Relaxed structures: Pm-3m ScF3(110) on F-43m InP(110)

1 cell of ScF3(110) on 1 of InP(110), with [001] along [1-10]; the film is strained by +3.2% and +3.2% in the plane and −2.6% along its normal. The learned potential PET-MAD placed the film on the substrate, for up to three pairs of terminations. DFT then relaxed up to 6 Å on each side of the interface, with the rest of the substrate held and the rest of the film rigid, and the same atoms of each slab alone.

The strained slab of Pm-3m ScF3(110) alone (21 F and 7 Sc atoms), relaxed in r2SCAN+rVV10:
28
Lattice="4.162 0 0 0 5.886 0 0 0 33.6" pbc="T T F"
F 1.51 2.722 6.784
Sc 1.511 2.733 8.595
F 3.592 2.735 8.775
F 1.51 1.13 9.787
F 1.51 4.341 9.782
Sc 1.511 5.675 11.268
F 3.591 5.675 11.309
F 1.51 1.261 12.639
F 1.51 4.204 12.639
Sc 1.51 2.732 14.027
F 3.591 2.732 14.027
F 1.51 1.261 15.414
F 1.51 4.204 15.414
Sc 1.51 5.675 16.802
F 3.591 5.675 16.802
F 1.51 1.261 18.19
F 1.51 4.204 18.19
Sc 1.51 2.732 19.578
F 3.591 2.732 19.578
F 1.51 1.261 20.965
F 1.51 4.204 20.965
Sc 1.513 5.676 22.335
F 3.593 5.675 22.297
F 1.509 1.137 23.811
F 1.51 4.338 23.82
F 3.594 2.741 24.86
Sc 1.514 2.732 25.002
F 1.507 2.709 26.825
